Relaxed structures from a DFT study of the Σ31 (51-60) twin boundary in WC-type TaN

They can include metastable forms and reference structures, such as a clean host or a free molecule. Learned potentials proposed many of the starting structures, and made any amorphous part.

One form of the boundary (58 N and 58 Ta atoms), relaxed in r2SCAN:
116
Lattice="2.8847 0 0 0 16.3498 0 0 0 27.2469" pbc="T T T"
Ta 2.164 12.656 0.092
N 0.721 5.332 0.362
Ta 2.164 9.763 0.578
N 0.721 2.387 0.842
Ta 2.164 6.9 1.001
N 0.721 15.838 1.295
Ta 2.164 3.996 1.416
N 0.721 12.92 1.749
Ta 2.164 1.066 1.94
N 0.721 10.016 2.286
Ta 2.164 14.52 2.323
N 0.721 7.175 2.715
Ta 2.164 11.613 2.857
N 0.721 4.275 3.059
Ta 2.164 8.717 3.393
N 0.721 1.411 3.521
Ta 2.164 5.841 3.727
N 0.721 14.711 3.889
Ta 2.164 2.924 4.106
N 0.721 11.905 4.521
Ta 2.164 13.607 4.989
Ta 0.721 0.048 5.083
N 0.721 8.969 5.229
N 0.721 6.06 5.457
N 0.721 3.172 5.582
Ta 2.164 10.597 5.632
Ta 2.164 4.591 6.328
Ta 2.164 7.562 6.267
N 0.721 14.255 6.417
N 2.164 0.568 6.784
Ta 0.721 12.44 7.436
Ta 2.164 15.054 7.811
N 2.164 3.201 7.897
N 2.164 6.04 8.039
Ta 0.721 1.641 8.07
N 2.164 8.857 8.445
Ta 0.721 4.484 8.803
Ta 0.721 7.361 9.025
N 2.164 11.817 9.028
Ta 0.721 10.199 9.458
N 2.164 1.301 9.825
N 2.164 14.745 9.771
Ta 0.721 13.192 10.115
N 2.164 4.215 10.447
Ta 0.721 16.091 10.515
N 2.164 7.106 10.786
Ta 0.721 2.622 10.972
N 2.164 9.98 11.186
Ta 0.721 5.55 11.449
Ta 0.721 8.411 11.834
N 2.164 12.874 11.759
N 2.164 15.829 12.207
Ta 0.721 11.285 12.305
N 2.164 2.365 12.649
Ta 0.721 14.222 12.822
N 2.164 5.28 13.133
Ta 0.721 0.783 13.246
N 2.164 8.149 13.559
Ta 0.721 3.694 13.716
N 2.164 11.018 13.986
Ta 0.721 6.587 14.201
N 2.164 13.963 14.465
Ta 0.721 9.45 14.624
N 2.164 0.512 14.918
Ta 0.721 12.354 15.04
N 2.164 3.43 15.372
Ta 0.721 15.284 15.563
Ta 0.721 1.829 15.947
N 2.164 6.334 15.909
N 2.164 9.175 16.338
Ta 0.721 4.737 16.48
N 2.164 12.074 16.683
Ta 0.721 7.633 17.017
N 2.164 14.939 17.144
Ta 0.721 10.509 17.351
N 2.164 1.638 17.512
Ta 0.721 13.426 17.729
N 2.164 4.445 18.144
Ta 0.721 2.743 18.612
Ta 2.164 16.302 18.706
N 2.164 7.381 18.853
N 2.164 10.29 19.081
N 2.164 13.178 19.205
Ta 0.721 5.752 19.256
Ta 0.721 8.787 19.891
N 2.164 2.095 20.041
Ta 0.721 11.759 19.952
N 0.721 15.782 20.408
Ta 2.164 3.91 21.059
Ta 0.721 1.296 21.434
N 0.721 13.148 21.521
N 0.721 10.31 21.663
Ta 2.164 14.708 21.693
N 0.721 7.493 22.068
Ta 2.164 11.866 22.426
Ta 2.164 8.989 22.648
N 0.721 4.533 22.652
Ta 2.164 6.151 23.081
N 0.721 1.605 23.394
N 0.721 15.049 23.448
Ta 2.164 3.158 23.739
Ta 2.164 0.259 24.138
N 0.721 12.135 24.07
N 0.721 9.244 24.41
Ta 2.164 13.728 24.596
N 0.721 6.37 24.809
Ta 2.164 10.8 25.073
N 0.721 3.476 25.382
Ta 2.164 7.939 25.457
N 0.721 0.521 25.831
Ta 2.164 5.065 25.929
N 0.721 13.984 26.272
Ta 2.164 2.128 26.445
N 0.721 11.07 26.757
Ta 2.164 15.566 26.869
N 0.721 8.201 27.182

One form of the boundary (58 N and 58 Ta atoms), relaxed in r2SCAN:
116
Lattice="2.8847 0 0 0 16.3498 0 0 0 26.9374" pbc="T T T"
Ta 2.164 12.376 0.071
N 0.721 5.014 0.298
Ta 2.164 9.448 0.484
N 0.721 2.093 0.86
Ta 2.164 6.592 0.904
N 0.721 15.57 1.335
Ta 2.164 3.694 1.407
N 0.721 12.631 1.715
Ta 2.164 0.784 1.989
N 0.721 9.702 2.167
Ta 2.164 14.232 2.335
N 0.721 6.904 2.599
Ta 2.164 11.267 2.731
N 0.721 3.987 3.058
Ta 2.164 8.454 3.282
Ta 2.164 5.603 3.629
N 0.721 1.024 3.753
N 0.721 14.493 4.038
Ta 2.164 2.686 4.207
N 0.721 11.5 4.364
Ta 2.164 13.058 4.876
Ta 2.164 15.956 4.861
N 0.721 8.773 5.078
N 0.721 5.945 5.32
N 0.721 3.074 5.672
Ta 2.164 10.359 5.657
Ta 2.164 7.472 6.082
Ta 2.164 4.591 6.252
N 2.164 14.253 6.602
N 2.164 0.631 6.955
Ta 0.721 12.678 7.236
Ta 0.721 15.504 7.566
N 2.164 3.433 7.907
N 2.164 6.203 7.889
Ta 0.721 1.93 7.997
N 2.164 9.097 8.143
Ta 0.721 4.733 8.711
Ta 0.721 7.598 8.803
N 2.164 12.168 8.79
Ta 0.721 10.487 9.155
N 2.164 15.114 9.291
N 2.164 1.589 9.75
Ta 0.721 13.51 9.881
N 2.164 4.49 10.337
Ta 0.721 0.036 10.352
N 2.164 7.402 10.563
Ta 0.721 2.883 10.863
N 2.164 10.284 10.923
Ta 0.721 5.845 11.275
N 2.164 13.196 11.537
Ta 0.721 8.725 11.584
N 2.164 16.091 12.05
Ta 0.721 11.596 12.068
N 2.164 2.628 12.52
Ta 0.721 14.51 12.639
N 2.164 5.573 12.935
Ta 0.721 1.045 13.119
N 2.164 8.465 13.302
Ta 0.721 3.973 13.54
N 2.164 11.336 13.767
Ta 0.721 6.901 13.953
N 2.164 14.256 14.329
Ta 0.721 9.757 14.372
N 2.164 0.78 14.804
Ta 0.721 12.656 14.875
N 2.164 3.719 15.184
Ta 0.721 15.566 15.458
N 2.164 6.648 15.636
Ta 0.721 2.118 15.804
N 2.164 9.445 16.068
Ta 0.721 5.082 16.199
N 2.164 12.362 16.527
Ta 0.721 7.896 16.751
Ta 0.721 10.747 17.098
N 2.164 15.326 17.222
N 2.164 1.857 17.507
Ta 0.721 13.664 17.676
N 2.164 4.85 17.833
Ta 0.721 0.394 18.329
Ta 0.721 3.292 18.344
N 2.164 7.577 18.547
N 2.164 10.405 18.788
Ta 0.721 5.991 19.126
N 2.164 13.275 19.141
Ta 0.721 8.877 19.551
Ta 0.721 11.759 19.721
N 0.721 2.097 20.071
N 0.721 15.719 20.424
Ta 2.164 3.672 20.705
Ta 2.164 0.845 21.035
N 0.721 10.147 21.358
N 0.721 12.917 21.375
Ta 2.164 14.42 21.466
N 0.721 7.253 21.612
Ta 2.164 11.617 22.179
N 0.721 4.182 22.259
Ta 2.164 8.751 22.272
Ta 2.164 5.863 22.624
N 0.721 1.236 22.76
N 0.721 14.761 23.219
Ta 2.164 2.84 23.35
N 0.721 11.859 23.806
Ta 2.164 16.314 23.821
N 0.721 8.947 24.032
Ta 2.164 13.466 24.332
N 0.721 6.066 24.392
Ta 2.164 10.505 24.744
N 0.721 3.154 25.005
Ta 2.164 7.625 25.052
N 0.721 0.259 25.519
Ta 2.164 4.754 25.537
N 0.721 13.722 25.989
Ta 2.164 1.839 26.108
N 0.721 10.777 26.403
Ta 2.164 15.305 26.588
N 0.721 7.885 26.771

One form of the boundary (56 N and 56 Ta atoms), relaxed in r2SCAN:
112
Lattice="2.8847 0 0 0 16.3498 0 0 0 26.2154" pbc="T T T"
Ta 2.164 10.706 0.059
N 0.721 3.286 0.476
Ta 2.164 7.794 0.489
N 0.721 0.415 0.993
Ta 2.164 4.88 1.012
N 0.721 13.853 1.368
Ta 2.164 1.989 1.625
N 0.721 10.971 1.717
Ta 2.164 15.436 2.033
N 0.721 8.102 2.116
Ta 2.164 12.508 2.413
N 0.721 5.181 2.666
Ta 2.164 9.677 2.754
Ta 2.164 6.81 3.163
N 0.721 2.257 3.398
N 0.721 15.666 3.736
Ta 2.164 3.912 3.855
N 0.721 12.723 4.042
N 0.721 9.902 4.361
Ta 2.164 0.85 4.507
Ta 2.164 14.19 4.646
N 0.721 7.189 4.797
N 0.721 4.377 5.352
Ta 2.164 8.792 5.398
Ta 2.164 5.934 5.816
Ta 0.721 11.411 5.989
N 2.164 15.728 6.246
N 2.164 2.131 6.603
Ta 0.721 14.27 7.043
Ta 0.721 0.691 7.224
N 2.164 7.602 7.241
Ta 0.721 3.491 7.611
N 2.164 5.009 7.585
N 2.164 11.311 7.731
Ta 0.721 6.419 8.272
Ta 2.164 9.368 8.369
N 2.164 13.877 8.621
N 2.164 0.405 9.004
Ta 0.721 12.26 9.033
N 2.164 3.213 9.404
Ta 0.721 15.197 9.663
N 2.164 6.18 9.937
Ta 0.721 1.686 10.041
N 2.164 9.072 10.427
Ta 0.721 4.552 10.489
N 2.164 11.989 10.751
Ta 0.721 7.536 10.9
Ta 0.721 10.399 11.315
N 2.164 14.892 11.331
N 2.164 1.417 11.753
Ta 0.721 13.301 11.883
N 2.164 4.306 12.148
Ta 0.721 16.197 12.399
N 2.164 7.227 12.553
Ta 0.721 2.733 12.799
N 2.164 10.16 13.013
Ta 0.721 5.644 13.167
Ta 0.721 8.556 13.596
N 2.164 13.064 13.583
Ta 0.721 11.47 14.119
N 2.164 15.935 14.101
N 2.164 2.497 14.476
Ta 0.721 14.361 14.733
N 2.164 5.379 14.825
Ta 0.721 0.914 15.14
N 2.164 8.247 15.224
Ta 0.721 3.842 15.521
N 2.164 11.169 15.774
Ta 0.721 6.673 15.862
Ta 0.721 9.54 16.271
N 2.164 14.093 16.505
N 2.164 0.684 16.844
Ta 0.721 12.438 16.963
N 2.164 3.627 17.15
N 2.164 6.448 17.469
Ta 0.721 15.5 17.615
Ta 0.721 2.16 17.753
N 2.164 9.161 17.905
Ta 0.721 7.558 18.506
N 2.164 11.972 18.46
Ta 0.721 10.415 18.924
Ta 2.164 4.939 19.097
N 0.721 0.622 19.354
N 0.721 14.219 19.711
Ta 2.164 2.08 20.151
N 0.721 8.748 20.349
Ta 2.164 15.659 20.332
N 0.721 11.341 20.693
Ta 2.164 12.859 20.718
N 0.721 5.039 20.839
Ta 2.164 9.931 21.379
Ta 0.721 6.982 21.476
N 0.721 2.473 21.729
Ta 2.164 4.089 22.141
N 0.721 15.944 22.111
N 0.721 13.137 22.512
Ta 2.164 1.153 22.77
N 0.721 10.17 23.044
Ta 2.164 14.663 23.149
N 0.721 7.278 23.535
Ta 2.164 11.798 23.597
N 0.721 4.361 23.859
Ta 2.164 8.814 24.007
N 0.721 1.458 24.438
Ta 2.164 5.951 24.423
N 0.721 14.933 24.86
Ta 2.164 3.049 24.991
N 0.721 12.043 25.255
Ta 2.164 0.153 25.507
N 0.721 9.123 25.661
Ta 2.164 13.616 25.907
N 0.721 6.19 26.121

One form of the boundary (114 N and 114 Ta atoms), relaxed in r2SCAN:
228
Lattice="5.7695 0 0 0 16.3498 0 0 0 26.9926" pbc="T T T"
N 0.722 5.355 0.011
N 3.603 5.355 0.01
Ta 2.167 9.801 0.406
Ta 5.052 9.802 0.388
N 0.72 2.42 0.457
N 3.6 2.419 0.458
Ta 2.165 6.917 0.708
Ta 5.049 6.913 0.692
Ta 5.046 4.024 1.048
Ta 2.161 4.03 1.055
N 0.723 15.888 1.059
N 3.595 15.885 1.064
Ta 5.044 1.125 1.547
Ta 2.159 1.132 1.55
N 0.728 12.959 1.57
N 3.61 12.957 1.577
N 0.749 10.074 2.113
N 3.586 10.067 2.107
Ta 2.152 14.516 2.123
Ta 5.048 14.539 2.111
N 3.59 7.145 2.39
N 0.742 7.15 2.403
N 0.727 4.274 2.691
N 3.595 4.272 2.69
Ta 5.069 11.709 2.808
Ta 2.176 11.67 2.867
N 0.723 1.46 3.074
N 3.592 1.459 3.075
Ta 5.052 8.671 3.091
Ta 2.165 8.711 3.156
Ta 2.163 5.8 3.44
Ta 5.048 5.768 3.389
Ta 2.158 2.918 3.714
Ta 5.044 2.892 3.696
N 2.133 15.521 4.219
N 5.03 15.541 4.188
N 0.674 11.9 4.529
N 3.69 11.924 4.456
Ta 3.585 14.045 4.516
Ta 0.678 14.034 4.565
N 3.667 8.72 4.738
N 0.629 8.809 4.812
Ta 0.711 0.658 5.011
Ta 3.595 0.658 5.009
N 3.682 5.855 5.044
N 0.64 5.867 5.057
N 0.72 2.967 5.259
N 3.596 2.968 5.258
Ta 5.02 10.378 5.314
Ta 5.021 7.381 5.863
Ta 5.044 4.468 5.973
Ta 2.159 4.566 6.007
Ta 2.208 8.984 6.193
N 2.16 0.65 6.615
N 5.043 0.656 6.608
N 3.4 10.458 6.727
Ta 0.812 12.18 6.768
Ta 3.772 12.389 6.79
Ta 2.165 15.018 7.199
Ta 5.062 15.016 7.198
N 2.159 3.211 7.592
N 5.042 3.194 7.608
N 5.033 5.984 7.691
Ta 0.716 1.67 7.848
Ta 3.603 1.667 7.849
N 2.153 5.89 7.811
N 5.065 8.768 8.121
N 2.119 8.781 8.229
Ta 0.717 4.463 8.503
Ta 3.597 4.468 8.503
N 2.145 11.871 8.508
N 5.107 11.856 8.488
Ta 0.708 7.287 8.698
Ta 3.591 7.3 8.692
Ta 0.707 10.192 9.034
Ta 3.601 10.2 8.982
N 2.169 14.734 9.181
N 5.06 14.733 9.186
N 2.164 1.299 9.515
N 5.049 1.297 9.516
Ta 0.733 13.168 9.566
Ta 3.62 13.185 9.573
N 5.044 4.196 10.15
Ta 0.725 16.054 10.078
Ta 3.611 16.057 10.075
N 2.16 4.185 10.16
N 5.041 7.069 10.441
N 2.161 7.067 10.454
Ta 0.719 2.608 10.677
Ta 3.605 2.609 10.679
N 5.04 9.957 10.749
N 2.167 9.96 10.753
Ta 0.717 5.519 11.146
Ta 3.601 5.519 11.145
N 2.167 12.861 11.234
N 5.054 12.859 11.233
Ta 0.716 8.379 11.459
Ta 3.602 8.383 11.456
Ta 0.723 11.265 11.827
Ta 3.607 11.264 11.82
N 2.168 15.803 11.756
N 5.051 15.803 11.755
N 2.166 2.344 12.334
N 5.045 2.345 12.331
Ta 0.726 14.191 12.312
Ta 3.61 14.19 12.311
N 2.162 5.248 12.835
N 5.042 5.247 12.833
Ta 0.723 0.756 12.863
Ta 3.609 0.757 12.864
N 2.163 8.114 13.178
N 5.043 8.112 13.179
Ta 0.719 3.673 13.414
Ta 3.603 3.674 13.422
N 2.167 10.995 13.507
N 5.047 10.995 13.507
Ta 0.717 6.547 13.884
Ta 3.602 6.548 13.903
N 2.17 13.93 13.955
N 5.05 13.93 13.954
Ta 0.72 9.436 14.189
Ta 3.605 9.432 14.204
Ta 0.724 12.326 14.545
N 2.174 0.465 14.56
N 5.047 0.462 14.555
Ta 3.608 12.32 14.552
Ta 0.725 15.225 15.043
Ta 3.61 15.218 15.047
N 2.159 3.393 15.074
N 5.042 3.391 15.066
Ta 0.722 1.811 15.607
Ta 3.618 1.834 15.62
N 2.184 6.282 15.603
N 5.021 6.276 15.609
N 2.18 9.205 15.886
N 5.028 9.2 15.899
N 2.175 12.077 16.186
N 5.042 12.076 16.187
Ta 0.7 4.641 16.304
Ta 3.594 4.68 16.364
Ta 0.717 7.679 16.587
N 2.177 14.891 16.571
N 5.047 14.89 16.571
Ta 3.605 7.639 16.652
Ta 3.607 10.55 16.936
Ta 0.721 10.582 16.885
Ta 3.611 13.432 17.211
Ta 0.726 13.458 17.192
N 0.739 0.808 17.685
N 3.636 0.829 17.715
Ta 2.185 2.305 18.013
N 2.079 4.426 17.952
N 5.096 4.449 18.025
Ta 5.091 2.316 18.062
N 2.103 7.63 18.234
N 5.14 7.541 18.309
N 2.088 10.495 18.541
Ta 2.175 15.691 18.505
Ta 5.058 15.692 18.507
N 5.129 10.482 18.553
Ta 0.75 5.972 18.81
N 2.174 13.382 18.754
N 5.049 13.383 18.756
Ta 0.749 8.969 19.36
Ta 3.611 11.784 19.503
Ta 0.725 11.881 19.469
Ta 3.561 7.366 19.689
N 0.727 15.694 20.104
N 3.61 15.7 20.111
N 2.37 5.892 20.223
Ta 1.998 3.96 20.287
Ta 4.957 4.17 20.264
Ta 0.707 1.334 20.694
Ta 3.604 1.331 20.695
N 3.611 13.139 21.088
N 0.727 13.156 21.104
N 0.736 10.366 21.187
N 3.616 10.459 21.307
Ta 2.166 14.683 21.345
Ta 5.053 14.68 21.345
N 0.705 7.582 21.617
N 3.65 7.569 21.726
N 0.663 4.494 21.984
N 3.625 4.478 22.005
Ta 2.173 11.882 21.999
Ta 5.053 11.886 21.999
Ta 2.178 9.05 22.188
Ta 5.062 9.063 22.194
Ta 2.168 6.15 22.479
Ta 5.063 6.158 22.53
N 0.71 1.617 22.683
N 3.6 1.616 22.678
N 0.72 15.053 23.012
N 3.606 15.051 23.012
Ta 2.15 3.164 23.069
Ta 5.036 3.181 23.062
Ta 2.159 0.293 23.572
Ta 5.044 0.296 23.574
N 0.726 12.154 23.646
N 3.61 12.165 23.656
N 0.729 9.28 23.937
N 3.608 9.283 23.951
N 0.729 6.393 24.246
N 3.603 6.39 24.25
Ta 2.164 13.741 24.175
Ta 5.05 13.742 24.174
Ta 2.168 10.831 24.642
Ta 5.053 10.831 24.643
N 0.715 3.491 24.729
N 3.603 3.489 24.731
Ta 2.167 7.966 24.953
Ta 5.053 7.97 24.956
N 0.718 0.547 25.251
N 3.602 0.546 25.252
Ta 2.163 5.086 25.317
Ta 5.047 5.085 25.324
Ta 2.159 2.16 25.808
Ta 5.044 2.159 25.809
N 0.724 14.005 25.828
N 3.604 14.006 25.83
N 0.727 11.102 26.33
N 3.607 11.102 26.331
Ta 2.161 15.593 26.361
Ta 5.046 15.594 26.359
N 0.726 8.238 26.676
N 3.606 8.236 26.675
Ta 2.166 12.676 26.919
Ta 5.051 12.677 26.91

The cleaved cell (58 N and 58 Ta atoms, net moment 1 μB), relaxed in r2SCAN:
116
Lattice="2.8847 0 0 0 16.3498 0 0 0 40.2469" pbc="T T F"
N 2.164 14.753 6.875
Ta 0.721 13.368 7.322
N 2.164 1.292 7.351
Ta 0.721 16.17 7.737
N 2.164 4.163 7.84
Ta 0.721 2.653 8.209
N 2.164 7.018 8.317
Ta 0.721 5.484 8.692
N 2.164 9.874 8.75
N 2.164 12.831 8.917
Ta 0.721 8.313 9.148
N 2.164 15.794 9.444
Ta 0.721 11.164 9.546
N 2.164 2.334 9.921
Ta 0.721 14.175 10.027
N 2.164 5.222 10.425
Ta 0.721 0.74 10.492
N 2.164 8.088 10.888
Ta 0.721 3.644 10.994
N 2.164 10.99 11.26
Ta 0.721 6.527 11.503
N 2.164 13.916 11.689
Ta 0.721 9.411 11.921
N 2.164 0.461 12.176
Ta 0.721 12.321 12.282
N 2.164 3.371 12.662
Ta 0.721 15.233 12.793
Ta 0.721 1.771 13.215
N 2.164 6.276 13.215
N 2.164 9.13 13.63
Ta 0.721 4.679 13.769
N 2.164 12.037 13.938
Ta 0.721 7.586 14.307
N 2.164 14.893 14.377
Ta 0.721 10.475 14.619
N 2.164 1.566 14.794
Ta 0.721 13.394 14.974
N 2.164 4.387 15.438
Ta 0.721 2.684 15.889
Ta 2.164 16.214 15.972
N 2.164 7.337 16.139
N 2.164 10.263 16.35
Ta 0.721 5.704 16.545
N 2.164 13.159 16.46
Ta 0.721 8.758 17.161
Ta 0.721 11.737 17.212
N 2.164 2.042 17.32
N 0.721 15.737 17.689
Ta 2.164 3.858 18.328
Ta 0.721 1.243 18.711
N 0.721 13.116 18.791
N 0.721 10.278 18.923
Ta 2.164 14.671 18.975
N 0.721 7.453 19.321
Ta 2.164 11.832 19.691
N 0.721 4.481 19.918
Ta 2.164 8.951 19.905
Ta 2.164 6.107 20.337
N 0.721 1.556 20.67
N 0.721 15.008 20.73
Ta 2.164 3.11 21.01
N 0.721 12.099 21.338
Ta 2.164 0.215 21.423
N 0.721 9.208 21.664
Ta 2.164 13.689 21.874
N 0.721 6.326 22.062
Ta 2.164 10.765 22.333
N 0.721 3.427 22.652
Ta 2.164 7.9 22.705
N 0.721 0.478 23.119
Ta 2.164 5.019 23.186
N 0.721 13.944 23.557
Ta 2.164 2.083 23.721
N 0.721 11.038 24.017
Ta 2.164 15.523 24.164
N 0.721 8.167 24.42
Ta 2.164 12.616 24.616
N 0.721 5.282 24.863
Ta 2.164 9.734 25.071
N 0.721 2.347 25.368
Ta 2.164 6.862 25.478
N 0.721 15.795 25.839
Ta 2.164 3.955 25.931
N 0.721 12.868 26.28
Ta 2.164 1.033 26.476
N 0.721 10.008 26.774
Ta 2.164 14.45 26.875
N 0.721 7.141 27.166
Ta 2.164 11.576 27.404
N 0.721 4.23 27.59
Ta 2.164 8.708 27.838
N 0.721 1.472 28.022
Ta 2.164 5.813 28.19
N 0.721 14.498 28.401
Ta 2.164 2.921 28.658
N 0.721 11.86 29.122
Ta 0.721 16.251 29.388
N 0.721 8.969 29.542
Ta 2.164 13.547 29.636
N 0.721 6.053 29.868
N 0.721 3.278 30.206
Ta 2.164 10.568 30.218
Ta 2.164 7.584 30.546
N 2.164 0.933 30.632
Ta 2.164 4.701 30.869
N 0.721 14.548 30.955
Ta 0.721 1.97 31.934
N 2.164 9.117 32.064
Ta 2.164 15.748 32.137
N 2.164 6.265 32.405
Ta 0.721 13.165 32.488
N 2.164 3.398 32.757
Ta 0.721 7.768 33.045
Ta 0.721 10.475 32.979
Ta 0.721 4.823 33.301
N 2.164 11.86 33.372

The cleaved cell (58 N and 58 Ta atoms, net moment 0.6 μB), relaxed in r2SCAN:
116
Lattice="2.8847 0 0 0 16.3498 0 0 0 40.2469" pbc="T T F"
N 2.164 6.1 6.654
Ta 0.721 4.72 7.101
N 2.164 8.968 7.126
Ta 0.721 7.506 7.524
N 2.164 11.829 7.573
Ta 0.721 10.328 7.969
N 2.164 14.702 8.003
Ta 0.721 13.161 8.4
N 2.164 1.238 8.461
N 2.164 4.2 8.695
Ta 0.721 16.004 8.825
N 2.164 7.136 9.237
Ta 0.721 2.525 9.271
N 2.164 10.012 9.689
Ta 0.721 5.528 9.808
N 2.164 12.897 10.127
Ta 0.721 8.432 10.293
N 2.164 15.792 10.553
Ta 0.721 11.319 10.734
N 2.164 2.363 10.986
Ta 0.721 14.22 11.175
N 2.164 5.266 11.488
Ta 0.721 0.769 11.591
N 2.164 8.147 11.989
Ta 0.721 3.681 12.054
N 2.164 11.033 12.416
Ta 0.721 6.577 12.586
N 2.164 13.966 12.847
Ta 0.721 9.46 13.045
N 2.164 0.507 13.275
Ta 0.721 12.368 13.441
N 2.164 3.421 13.722
Ta 0.721 15.28 13.931
Ta 0.721 1.822 14.295
N 2.164 6.322 14.291
N 2.164 9.173 14.747
Ta 0.721 4.723 14.843
N 2.164 12.083 15.087
Ta 0.721 7.625 15.408
N 2.164 14.946 15.526
Ta 0.721 10.514 15.75
N 2.164 1.627 15.872
Ta 0.721 13.437 16.12
N 2.164 4.431 16.511
Ta 0.721 2.734 16.973
Ta 2.164 16.306 17.092
N 2.164 7.37 17.237
N 2.164 10.292 17.474
Ta 0.721 5.734 17.63
N 2.164 13.188 17.598
Ta 0.721 8.785 18.273
Ta 0.721 11.764 18.339
N 2.164 2.076 18.407
N 0.721 15.775 18.789
Ta 2.164 3.888 19.429
Ta 0.721 1.28 19.817
N 0.721 13.149 19.91
N 0.721 10.306 20.039
Ta 2.164 14.702 20.079
N 0.721 7.481 20.433
Ta 2.164 11.863 20.809
N 0.721 4.511 21.02
Ta 2.164 8.98 21.018
Ta 2.164 6.135 21.446
N 0.721 1.585 21.779
N 0.721 15.043 21.841
Ta 2.164 3.139 22.116
Ta 2.164 0.247 22.537
N 0.721 12.134 22.45
N 0.721 9.235 22.771
Ta 2.164 13.726 22.986
N 0.721 6.35 23.17
Ta 2.164 10.795 23.44
N 0.721 3.456 23.76
Ta 2.164 7.923 23.811
N 0.721 0.509 24.235
Ta 2.164 5.045 24.296
N 0.721 13.981 24.672
Ta 2.164 2.116 24.833
N 0.721 11.066 25.114
Ta 2.164 15.555 25.292
N 0.721 8.182 25.521
Ta 2.164 12.651 25.719
N 0.721 5.308 25.977
Ta 2.164 9.75 26.16
N 0.721 2.389 26.479
Ta 2.164 6.879 26.589
N 0.721 15.827 26.977
Ta 2.164 3.992 27.054
N 0.721 12.896 27.376
Ta 2.164 1.082 27.588
N 0.721 10.005 27.847
Ta 2.164 14.466 28.033
N 0.721 7.148 28.28
Ta 2.164 11.578 28.451
N 0.721 4.274 28.725
Ta 2.164 8.705 28.924
N 0.721 1.556 29.097
Ta 2.164 5.841 29.345
N 0.721 14.47 29.58
Ta 2.164 2.968 29.803
N 0.721 11.821 30.114
Ta 0.721 16.292 30.415
N 0.721 8.958 30.64
Ta 2.164 13.423 30.754
N 0.721 6.087 31.028
Ta 2.164 10.543 31.224
N 0.721 3.379 31.311
N 2.164 1.03 31.547
Ta 2.164 7.626 31.67
Ta 2.164 4.76 32.089
N 0.721 13.836 32.415
Ta 2.164 15.527 32.756
Ta 0.721 2.018 32.904
Ta 0.721 12.091 33.287
N 2.164 3.132 33.593
